Relaxed structures: Pm-3m TbMg(110) on Fm-3m Au(111)

4 cells of TbMg(110) on 11 of Au(111), with [001] along [2-31]; the film is strained by +2.8% and −3.6% in the plane and −0.4% along its normal. The learned potential PET-MAD placed the film on the substrate, for up to three pairs of terminations. DFT then relaxed up to 6 Å on each side of the interface, with the rest of the substrate held and the rest of the film rigid, and the same atoms of each slab alone.

The interface (55 Au, 20 Mg and 20 Tb atoms), relaxed in r2SCAN+rVV10:
95
Lattice="-1.4537 7.5535 0 -10.1757 -2.5178 0 0 0 35.84" pbc="T T F"
Au -10.174 -0.842 6.577
Au -7.267 -0.842 6.577
Au -4.36 -0.842 6.577
Au -8.721 1.676 6.577
Au -5.813 1.676 6.577
Au -2.906 1.676 6.577
Au -10.174 4.194 6.577
Au -7.267 4.194 6.577
Au -4.36 4.194 6.577
Au -1.452 4.194 6.577
Au -2.906 6.712 6.577
Au -8.722 -0.004 9.005
Au -5.814 -0.004 9.005
Au -2.907 -0.004 9.005
Au -10.176 2.514 9.005
Au -7.268 2.514 9.005
Au -4.361 2.514 9.005
Au -1.454 2.514 9.005
Au -8.722 5.032 9.005
Au -5.814 5.032 9.005
Au -2.907 5.032 9.005
Au -1.454 7.549 9.005
Au -8.722 -1.679 11.376
Au -10.176 0.839 11.376
Au -7.268 0.839 11.376
Au -4.361 0.839 11.376
Au -1.454 0.839 11.376
Au -8.722 3.357 11.376
Au -5.815 3.357 11.376
Au -2.907 3.357 11.376
Au -7.268 5.875 11.376
Au -4.361 5.875 11.376
Au -1.454 5.875 11.376
Au -5.689 1.64 13.618
Au -7.32 4.311 13.622
Au -4.319 -0.851 13.724
Au -7.278 -0.803 13.711
Au -8.883 1.634 13.71
Au -10.194 -0.865 13.791
Au -2.878 1.699 13.793
Au -10.214 4.176 13.768
Au -2.903 6.708 13.774
Au -4.353 4.164 13.931
Au -1.503 4.185 13.955
Au -7.19 2.552 15.636
Au -3.043 -0.206 16.218
Au -8.329 -0.105 16.188
Au -6.349 5.265 16.165
Au -10.102 -2.28 16.288
Au -5.64 0.446 16.29
Au -8.995 4.433 16.337
Au -1.818 2.239 16.383
Au -2.677 5.314 16.385
Au -10.22 1.863 16.785
Au -4.527 3.162 16.779
Tb -6.677 -1.292 18.417
Tb -7.433 2.439 18.373
Mg -9.657 -0.178 18.502
Mg -5.16 5.108 18.535
Mg -4.438 1.15 18.577
Mg -10.354 3.844 18.594
Tb -1.579 -0.037 18.683
Tb -2.303 3.749 18.748
Mg -7.031 0.599 21.168
Tb -4.872 3.123 21.247
Mg -7.788 4.352 21.155
Tb -9.228 -1.905 21.289
Tb -4.135 -0.68 21.288
Tb -9.943 1.83 21.256
Mg -1.972 1.831 21.33
Mg -2.668 5.647 21.336
Tb -6.687 -1.299 23.937
Mg -9.594 -0.04 23.937
Tb -1.599 -0.04 23.937
Mg -4.506 1.219 23.937
Tb -7.413 2.478 23.937
Mg -10.321 3.737 23.937
Tb -2.326 3.737 23.937
Mg -5.233 4.996 23.937
Tb -9.233 -1.929 26.64
Tb -4.145 -0.67 26.64
Mg -7.049 0.591 26.565
Tb -9.96 1.848 26.64
Mg -1.961 1.85 26.565
Tb -4.872 3.107 26.64
Mg -7.776 4.368 26.565
Mg -2.688 5.627 26.565
Tb -6.693 -1.298 29.159
Tb -1.605 -0.039 29.159
Tb -7.42 2.479 29.159
Tb -2.332 3.738 29.159
Mg -9.601 -0.038 29.281
Mg -4.513 1.221 29.281
Mg -10.328 3.739 29.281
Mg -5.24 4.998 29.281

The strained slab of Pm-3m TbMg(110) alone (20 Mg and 20 Tb atoms), relaxed in r2SCAN+rVV10:
40
Lattice="-1.4537 7.5535 0 -10.1757 -2.5178 0 0 0 24" pbc="T T F"
Mg -9.597 -0.047 6.512
Mg -4.509 1.212 6.512
Mg -10.324 3.73 6.512
Mg -5.236 4.989 6.512
Tb -6.689 -1.306 6.83
Tb -1.602 -0.047 6.83
Tb -7.416 2.471 6.83
Tb -2.328 3.73 6.83
Tb -9.233 -1.935 9.222
Tb -4.145 -0.676 9.222
Tb -9.96 1.842 9.222
Tb -4.872 3.101 9.222
Mg -7.052 0.583 9.408
Mg -1.964 1.841 9.408
Mg -7.779 4.359 9.408
Mg -2.691 5.618 9.408
Tb -6.688 -1.306 12.002
Mg -9.595 -0.047 12.002
Tb -1.6 -0.047 12.002
Mg -4.507 1.212 12.002
Tb -7.415 2.471 12.002
Mg -10.322 3.73 12.002
Tb -2.327 3.73 12.002
Mg -5.234 4.989 12.002
Mg -7.05 0.584 14.63
Mg -1.963 1.843 14.63
Mg -7.777 4.361 14.63
Mg -2.689 5.62 14.63
Tb -9.234 -1.936 14.704
Tb -4.146 -0.677 14.704
Tb -9.961 1.841 14.704
Tb -4.873 3.1 14.704
Tb -6.694 -1.305 17.224
Tb -1.607 -0.046 17.224
Tb -7.421 2.472 17.224
Tb -2.334 3.731 17.224
Mg -9.602 -0.045 17.345
Mg -4.514 1.214 17.345
Mg -10.329 3.732 17.345
Mg -5.241 4.991 17.345
